Relaxed structures: F-43m CdTe(110) on Cmc21 BaMgF4(010)

3 cells of CdTe(110) on 4 of BaMgF4(010), with [1-1-2] along [100]; the film is strained by +2.8% and +2.0% in the plane and −2.1% along its normal. The learned potential PET-MAD placed the film on the substrate, for up to three pairs of terminations. DFT then relaxed up to 6 Å on each side of the interface, with the rest of the substrate held and the rest of the film rigid, and the same atoms of each slab alone.

The interface (24 Ba, 30 Cd, 96 F, 24 Mg and 30 Te atoms), relaxed in r2SCAN+rVV10:
204
Lattice="8.217 0 0 0 11.5293 0 0 0 56" pbc="T T F"
F 2.054 4.315 6.549
F 6.163 4.315 6.549
F 2.054 10.079 6.549
F 6.163 10.079 6.549
F 2.054 1.431 6.925
F 6.163 1.431 6.925
F 2.054 7.196 6.925
F 6.163 7.196 6.925
Ba 4.106 2.891 7.413
Ba 8.214 2.891 7.413
Ba 4.106 8.656 7.413
Ba 8.214 8.656 7.413
Mg 2.055 5.606 7.99
Mg 6.163 5.606 7.99
Mg 2.055 11.371 7.99
Mg 6.163 11.371 7.99
F 0 5.572 8.161
F 4.108 5.572 8.161
F 0 11.337 8.161
F 4.108 11.337 8.161
F 2.054 3.886 9.071
F 6.162 3.886 9.071
F 2.054 9.651 9.071
F 6.162 9.651 9.071
F 2.054 0.961 9.623
F 6.163 0.961 9.623
F 2.054 6.726 9.623
F 6.163 6.726 9.623
F 0.001 2.664 10.452
F 4.109 2.664 10.452
F 0.001 8.429 10.452
F 4.109 8.429 10.452
Mg 2.055 2.69 10.594
Mg 6.164 2.69 10.594
Mg 2.055 8.455 10.594
Mg 6.164 8.455 10.594
Ba 0 5.752 11.422
Ba 4.109 5.752 11.422
Ba 0 11.516 11.422
Ba 4.109 11.516 11.422
F 2.054 4.199 11.781
F 6.163 4.199 11.781
F 2.054 9.963 11.781
F 6.163 9.963 11.781
F 2.054 1.515 12.149
F 6.163 1.515 12.149
F 2.054 7.279 12.149
F 6.163 7.279 12.149
F 0 4.397 13.671
F 4.109 4.397 13.671
F 0 10.162 13.671
F 4.109 10.162 13.671
F 0 1.317 14.039
F 4.109 1.317 14.039
F 0 7.081 14.039
F 4.109 7.081 14.039
Ba 2.054 2.869 14.398
Ba 6.163 2.869 14.398
Ba 2.054 8.634 14.398
Ba 6.163 8.634 14.398
Mg 0 5.569 15.224
Mg 4.109 5.569 15.224
Mg 0 11.334 15.224
Mg 4.109 11.334 15.224
F 2.054 5.54 15.348
F 6.163 5.54 15.348
F 2.054 11.304 15.348
F 6.163 11.304 15.348
F 0 3.819 16.154
F 4.109 3.819 16.154
F 0 9.584 16.154
F 4.109 9.584 16.154
F 0 0.937 16.789
F 4.109 0.937 16.789
F 0 6.702 16.789
F 4.109 6.702 16.789
F 2.054 2.657 17.594
F 6.163 2.657 17.594
F 2.054 8.422 17.594
F 6.163 8.422 17.594
Mg 0 2.687 17.718
Mg 4.109 2.687 17.718
Mg 0 8.452 17.718
Mg 4.109 8.452 17.718
Ba 2.054 5.752 18.544
Ba 6.163 5.752 18.544
Ba 2.054 11.516 18.544
Ba 6.163 11.516 18.544
F 0 4.199 18.903
F 4.109 4.199 18.903
F 0 9.963 18.903
F 4.109 9.963 18.903
F 0 1.515 19.271
F 4.109 1.515 19.271
F 0 7.279 19.271
F 4.109 7.279 19.271
F 2.054 4.397 20.793
F 6.163 4.397 20.793
F 2.054 10.162 20.793
F 6.163 10.162 20.793
F 2.054 1.317 21.161
F 6.163 1.317 21.161
F 2.054 7.081 21.161
F 6.163 7.081 21.161
Ba 4.113 2.877 21.511
Ba 0.002 8.633 21.529
Ba 0 2.857 21.553
Ba 4.104 8.616 21.555
Mg 6.145 11.342 22.339
Mg 2.043 5.563 22.356
Mg 6.174 5.575 22.351
Mg 2.066 11.339 22.351
F 0.002 5.505 22.488
F 4.106 5.586 22.517
F 4.099 11.275 22.466
F 0.003 11.354 22.517
F 2.127 3.765 23.247
F 6.104 3.847 23.316
F 1.994 9.608 23.315
F 6.208 9.627 23.327
F 6.08 1.017 23.847
F 1.989 6.778 23.873
F 6.223 6.782 23.872
F 2.118 0.946 23.951
F 0.019 2.596 24.601
F 4.102 8.434 24.647
Mg 2.015 2.689 24.916
F 4.1 2.716 24.915
Mg 6.223 2.731 24.929
Mg 2.094 8.504 24.946
Mg 6.107 8.486 24.934
F 8.206 8.519 24.87
Ba 4.09 5.699 25.506
Ba 8.21 11.427 25.462
Ba 4.151 0.087 25.599
Ba 8.204 5.921 25.648
F 1.938 4.341 25.812
F 6.24 4.317 26.009
F 2.131 10.102 26.011
F 6.098 10.054 26.026
F 6.359 1.44 26.326
F 2.144 7.237 26.39
F 6.004 7.211 26.388
F 1.946 1.528 26.561
Te 2.151 4.664 28.903
Te 7.699 8.479 28.86
Te 4.75 0.628 29.036
Cd 2.248 1.883 29.096
Cd 5.208 9.46 29.565
Cd 7.967 5.843 29.7
Te 0.666 0.722 31.181
Cd 6.187 1.62 31.23
Cd 3.431 5.47 31.25
Cd 0.69 9.395 31.221
Te 6.119 4.492 31.269
Te 3.363 8.317 31.305
Te 4.763 0.678 33.511
Cd 2.074 1.661 33.513
Te 2.024 4.521 33.511
Cd 7.552 5.504 33.513
Te 7.502 8.364 33.511
Cd 4.813 9.347 33.513
Te 0.655 0.678 35.77
Cd 6.182 1.661 35.772
Te 6.133 4.521 35.77
Cd 3.443 5.504 35.772
Te 3.394 8.364 35.77
Cd 0.704 9.347 35.772
Te 4.763 0.678 38.029
Cd 2.074 1.661 38.031
Te 2.024 4.521 38.029
Cd 7.552 5.504 38.031
Te 7.502 8.364 38.029
Cd 4.813 9.347 38.031
Te 0.655 0.678 40.288
Cd 6.182 1.661 40.289
Te 6.133 4.521 40.288
Cd 3.443 5.504 40.289
Te 3.394 8.364 40.288
Cd 0.704 9.347 40.289
Te 4.763 0.678 42.547
Cd 2.074 1.661 42.548
Te 2.024 4.521 42.547
Cd 7.552 5.504 42.548
Te 7.502 8.364 42.547
Cd 4.813 9.347 42.548
Te 0.655 0.678 44.805
Cd 6.182 1.661 44.807
Te 6.133 4.521 44.805
Cd 3.443 5.504 44.807
Te 3.394 8.364 44.805
Cd 0.704 9.347 44.807
Te 4.732 0.657 47.038
Te 1.993 4.5 47.038
Te 7.471 8.344 47.038
Cd 2.041 1.639 47.132
Cd 7.519 5.482 47.132
Cd 4.78 9.325 47.132
Cd 6.579 1.934 48.696
Cd 3.84 5.777 48.696
Cd 1.101 9.62 48.696
Te 0.763 0.75 49.474
Te 6.241 4.593 49.474
Te 3.502 8.436 49.474

The strained slab of F-43m CdTe(110) alone (30 Cd and 30 Te atoms), relaxed in r2SCAN+rVV10:
60
Lattice="8.217 0 0 0 11.5293 0 0 0 34.56" pbc="T T F"
Te 4.871 0.756 6.966
Te 2.131 4.599 6.966
Te 7.609 8.444 6.965
Cd 2.466 1.935 7.736
Cd 7.943 5.78 7.736
Cd 5.204 9.622 7.735
Cd 6.139 1.656 9.307
Cd 3.401 5.499 9.307
Cd 0.661 9.343 9.307
Te 0.615 0.674 9.4
Te 6.094 4.516 9.4
Te 3.353 8.359 9.4
Te 4.747 0.699 11.632
Cd 2.058 1.683 11.634
Te 2.008 4.542 11.632
Cd 7.536 5.526 11.634
Te 7.486 8.385 11.632
Cd 4.797 9.369 11.634
Te 0.639 0.699 13.891
Cd 6.166 1.683 13.893
Te 6.117 4.542 13.891
Cd 3.427 5.526 13.893
Te 3.378 8.385 13.891
Cd 0.688 9.369 13.893
Te 4.747 0.699 16.15
Te 2.008 4.542 16.15
Te 7.486 8.385 16.15
Cd 2.058 1.683 16.152
Cd 7.536 5.526 16.152
Cd 4.797 9.369 16.152
Te 0.639 0.699 18.409
Cd 6.166 1.683 18.41
Te 6.117 4.542 18.409
Cd 3.427 5.526 18.41
Te 3.378 8.385 18.409
Cd 0.688 9.369 18.41
Te 4.747 0.699 20.667
Cd 2.058 1.683 20.669
Te 2.008 4.542 20.667
Cd 7.536 5.526 20.669
Te 7.486 8.385 20.667
Cd 4.797 9.369 20.669
Te 0.639 0.699 22.926
Cd 6.166 1.683 22.928
Te 6.117 4.542 22.926
Cd 3.427 5.526 22.928
Te 3.378 8.385 22.926
Cd 0.688 9.369 22.928
Te 4.716 0.679 25.159
Te 1.977 4.522 25.159
Te 7.455 8.365 25.159
Cd 2.025 1.661 25.253
Cd 7.503 5.504 25.253
Cd 4.764 9.347 25.253
Cd 6.563 1.956 26.817
Cd 3.824 5.799 26.817
Cd 1.085 9.642 26.817
Te 0.747 0.772 27.595
Te 6.225 4.615 27.595
Te 3.486 8.458 27.595
